Relaxed crystal structures

BiCdO2I (I4mm), relaxed in r2SCAN+rVV10:
{"group": "I4mm", "cell": {"a": 3.952, "c": 13.041}, "sites": [["Bi", "2a", 0, 0, 0.332], ["Cd", "2a", 0, 0, 0.666], ["O", "4b", 0, 0.5, 0.2524], ["I", "2a", 0, 0, 0.0197]]}

BiZnO2I (P4mm), relaxed in r2SCAN+rVV10:
{"group": "P4mm", "cell": {"a": 3.923, "c": 6.603}, "sites": [["Bi", "1a", 0, 0, 0], ["O", "2c", 0.5, 0, 0.1676], ["Zn", "1b", 0.5, 0.5, 0.2737], ["I", "1b", 0.5, 0.5, 0.6704]]}

KBi2O3I (P6mm), relaxed in r2SCAN+rVV10:
{"group": "P6mm", "cell": {"a": 6.004, "c": 6.959}, "sites": [["Bi", "2b", "1/3", "2/3", 0.164], ["O", "3c", 0.5, 0, -0.0029], ["K", "1a", 0, 0, 0.8729], ["I", "1a", 0, 0, 0.3757]]}

LaBi2O4I (P4mm), relaxed in r2SCAN+rVV10:
{"group": "P4mm", "cell": {"a": 4.034, "c": 9.679}, "sites": [["La", "1a", 0, 0, 0], ["Bi", "1a", 0, 0, 0.4843], ["Bi", "1b", 0.5, 0.5, 0.7454], ["O", "2c", 0.5, 0, 0.584], ["O", "2c", 0.5, 0, 0.8839], ["I", "1b", 0.5, 0.5, 0.223]]}

BiMgO2I (P4mm), relaxed in r2SCAN+rVV10:
{"group": "P4mm", "cell": {"a": 3.934, "c": 6.686}, "sites": [["Bi", "1a", 0, 0, 0], ["O", "2c", 0.5, 0, 0.1667], ["Mg", "1b", 0.5, 0.5, 0.2587], ["I", "1b", 0.5, 0.5, 0.6795]]}

BiCdO2I (P4mm), relaxed in r2SCAN+rVV10:
{"group": "P4mm", "cell": {"a": 4.024, "c": 7.018}, "sites": [["Bi", "1a", 0, 0, 0], ["O", "2c", 0.5, 0, 0.1475], ["Cd", "1b", 0.5, 0.5, 0.2934], ["I", "1b", 0.5, 0.5, 0.6862]]}

BiCdO2I (I4mm), relaxed in r2SCAN+D4:
{"group": "I4mm", "cell": {"a": 3.956, "c": 13.122}, "sites": [["Bi", "2a", 0, 0, 0.3312], ["Cd", "2a", 0, 0, 0.6663], ["O", "4b", 0, 0.5, 0.2522], ["I", "2a", 0, 0, 0.0198]]}

BiCdO2I (P4mm), relaxed in r2SCAN+D4:
{"group": "P4mm", "cell": {"a": 4.03, "c": 7.042}, "sites": [["Bi", "1a", 0, 0, 0], ["O", "2c", 0.5, 0, 0.1467], ["Cd", "1b", 0.5, 0.5, 0.2923], ["I", "1b", 0.5, 0.5, 0.684]]}

BiCdO2I (P21/m), relaxed in r2SCAN+rVV10:
{"group": "P2_1/m", "cell": {"a": 7.692, "b": 4.211, "c": 6.83, "beta": 98.95}, "sites": [["Bi", "2e", 0.8989, 0.25, 0.1666], ["Cd", "2e", 0.3962, 0.25, 0.1344], ["O", "2e", 0.0976, 0.25, 0.9625], ["O", "2e", 0.6426, 0.25, -0.0095], ["I", "2e", 0.2877, 0.25, 0.5173]]}

BiCdO2I (Cmcm), relaxed in r2SCAN+rVV10:
{"group": "Cmcm", "cell": {"a": 5.741, "b": 12.964, "c": 5.541}, "sites": [["Bi", "4c", 0, 0.0853, 0.25], ["Cd", "4c", 0, 0.425, 0.25], ["I", "4c", 0, 0.7376, 0.25], ["O", "8e", 0.2354, 0, 0]]}

BiCdO2I (Amm2), relaxed in r2SCAN+rVV10:
{"group": "Amm2", "cell": {"a": 4.055, "b": 3.922, "c": 13.5}, "sites": [["Bi", "2a", 0, 0, 0], ["Cd", "2b", 0.5, 0, 0.3423], ["O", "2a", 0, 0, 0.418], ["O", "2b", 0.5, 0, 0.9302], ["I", "2b", 0.5, 0, 0.6752]]}

CaBiO2I (I4mm), relaxed in r2SCAN:
{"group": "I4mm", "cell": {"a": 3.993, "c": 13.51}, "sites": [["Bi", "2a", 0, 0, 0.3175], ["Ca", "2a", 0, 0, 0.6573], ["O", "4b", 0, 0.5, 0.2429], ["I", "2a", 0, 0, 0.0067]]}

CaBiO2I (P21/m), relaxed in r2SCAN+rVV10:
{"group": "P2_1/m", "cell": {"a": 7.825, "b": 4.169, "c": 7.166, "beta": 104.32}, "sites": [["Bi", "2e", 0.9038, 0.25, 0.1548], ["Ca", "2e", 0.4149, 0.25, 0.1476], ["O", "2e", 0.1027, 0.25, 0.9786], ["O", "2e", 0.6406, 0.25, 0.9881], ["I", "2e", 0.2916, 0.25, 0.5516]]}

CaBiO2I (Cmcm), relaxed in r2SCAN+rVV10:
{"group": "Cmcm", "cell": {"a": 5.72, "b": 13.122, "c": 5.649}, "sites": [["Bi", "4c", 0, 0.0791, 0.25], ["Ca", "4c", 0, 0.4175, 0.25], ["I", "4c", 0, 0.7445, 0.25], ["O", "8e", 0.2386, 0, 0]]}
